Relaxed structures: P63/mmc InSe(0001) on Fm-3m K2O(111)

4 cells of InSe(0001) on 3 of K2O(111), with [2-1-10] along [1-21]; the film is strained by −3.7% and −3.7% in the plane and +2.2% along its normal. The learned potential PET-MAD placed the film on the substrate, for up to three pairs of terminations. DFT then relaxed up to 6 Å on each side of the interface, with the rest of the substrate held and the rest of the film rigid, and the same atoms of each slab alone.

The interface (24 In, 30 K, 15 O and 24 Se atoms), relaxed in r2SCAN+rVV10:
93
Lattice="0 7.7545 0 -6.7156 -3.8772 0 0 0 56" pbc="T T F"
K -6.714 1.284 6.771
K -2.237 1.284 6.771
K -4.475 5.161 6.771
O -4.477 2.579 7.818
O 0 2.579 7.818
O -2.238 6.456 7.818
K -4.474 -0.004 8.725
K -6.713 3.873 8.725
K -2.235 3.873 8.725
K -4.479 2.581 10.55
K -0.002 2.581 10.55
K -2.241 6.459 10.55
O -4.474 -0.002 11.464
O -6.713 3.875 11.464
O -2.236 3.875 11.464
K -4.477 -2.585 12.36
K -2.239 1.292 12.36
K 0 5.17 12.36
K -4.477 0 14.187
K 0 0 14.187
K -2.239 3.877 14.187
O -4.477 -2.585 15.101
O -2.239 1.292 15.101
O 0 5.17 15.101
K -2.239 -1.292 16.015
K -4.477 2.585 16.015
K 0 2.585 16.015
K -4.477 -2.585 17.843
K -2.239 1.292 17.843
K 0 5.17 17.843
O -2.239 -1.289 18.724
O -4.477 2.587 18.724
O 0.001 2.585 18.721
K -4.478 0.007 19.661
K -6.715 3.87 19.662
K -2.237 3.887 19.659
K -6.712 -1.314 21.499
K -2.26 -1.268 21.524
K -4.456 2.603 21.524
O -4.479 0.005 22.323
O -0.001 0.013 22.327
O -2.238 3.883 22.32
K -0.008 5.16 23.323
K -4.481 -2.563 23.498
K -2.218 1.321 23.496
Se -6.522 -2.346 26.429
Se -3.163 -0.423 26.431
Se -3.139 3.468 26.422
Se -6.499 1.545 26.547
In -5.388 -0.435 27.841
In -2.044 1.52 27.823
In -5.357 3.511 27.84
In -2.055 5.408 27.841
In -5.379 -0.398 30.612
In -2.024 1.543 30.606
In -5.383 3.485 30.611
In -2.027 5.419 30.613
Se -6.502 -2.335 31.953
Se -3.144 -0.397 31.953
Se -6.502 1.542 31.953
Se -3.144 3.481 31.953
Se -5.38 -0.393 35.119
Se -2.022 1.546 35.119
Se -5.38 3.484 35.119
Se -2.022 5.423 35.119
In -6.499 -2.333 36.466
In -3.141 -0.394 36.466
In -6.499 1.544 36.466
In -3.141 3.483 36.466
In -6.5 -2.33 39.248
In -3.142 -0.391 39.248
In -6.5 1.548 39.248
In -3.142 3.486 39.248
Se -5.38 -0.391 40.596
Se -2.022 1.547 40.596
Se -5.38 3.486 40.596
Se -2.022 5.425 40.596
Se -6.498 -2.33 43.763
Se -3.141 -0.392 43.763
Se -6.498 1.547 43.763
Se -3.141 3.486 43.763
In -5.379 -0.391 45.111
In -2.022 1.547 45.111
In -5.379 3.486 45.111
In -2.022 5.424 45.111
In -5.382 -0.395 47.888
In -2.024 1.544 47.888
In -5.382 3.483 47.888
In -2.024 5.421 47.888
Se -6.501 -2.334 49.235
Se -3.144 -0.396 49.235
Se -6.501 1.543 49.235
Se -3.144 3.482 49.235

The strained slab of P63/mmc InSe(0001) alone (24 In and 24 Se atoms), relaxed in r2SCAN+rVV10:
48
Lattice="0 7.7545 0 -6.7156 -3.8772 0 0 0 35.84" pbc="T T F"
Se -6.498 -2.33 6.544
Se -3.141 -0.391 6.544
Se -6.499 1.548 6.544
Se -3.141 3.486 6.544
In -5.38 -0.391 7.892
In -2.022 1.547 7.892
In -5.38 3.486 7.892
In -2.022 5.424 7.892
In -5.377 -0.388 10.669
In -2.019 1.55 10.669
In -5.377 3.489 10.669
In -2.019 5.428 10.669
Se -6.496 -2.327 12.014
Se -3.138 -0.388 12.014
Se -6.496 1.551 12.014
Se -3.138 3.489 12.014
Se -5.374 -0.384 15.18
Se -2.017 1.554 15.18
Se -5.374 3.493 15.18
Se -2.017 5.431 15.18
In -6.493 -2.324 16.527
In -3.135 -0.386 16.527
In -6.493 1.553 16.527
In -3.135 3.492 16.527
In -6.494 -2.321 19.309
In -3.136 -0.382 19.309
In -6.494 1.556 19.309
In -3.136 3.495 19.309
Se -5.374 -0.383 20.657
Se -2.016 1.556 20.657
Se -5.374 3.495 20.657
Se -2.016 5.433 20.657
Se -6.492 -2.321 23.824
Se -3.135 -0.383 23.824
Se -6.492 1.556 23.824
Se -3.135 3.494 23.824
In -5.374 -0.383 25.172
In -2.016 1.556 25.172
In -5.374 3.494 25.172
In -2.016 5.433 25.172
In -5.376 -0.386 27.949
In -2.018 1.553 27.949
In -5.376 3.491 27.949
In -2.018 5.43 27.949
Se -6.495 -2.326 29.296
Se -3.138 -0.387 29.296
Se -6.495 1.551 29.296
Se -3.138 3.49 29.296
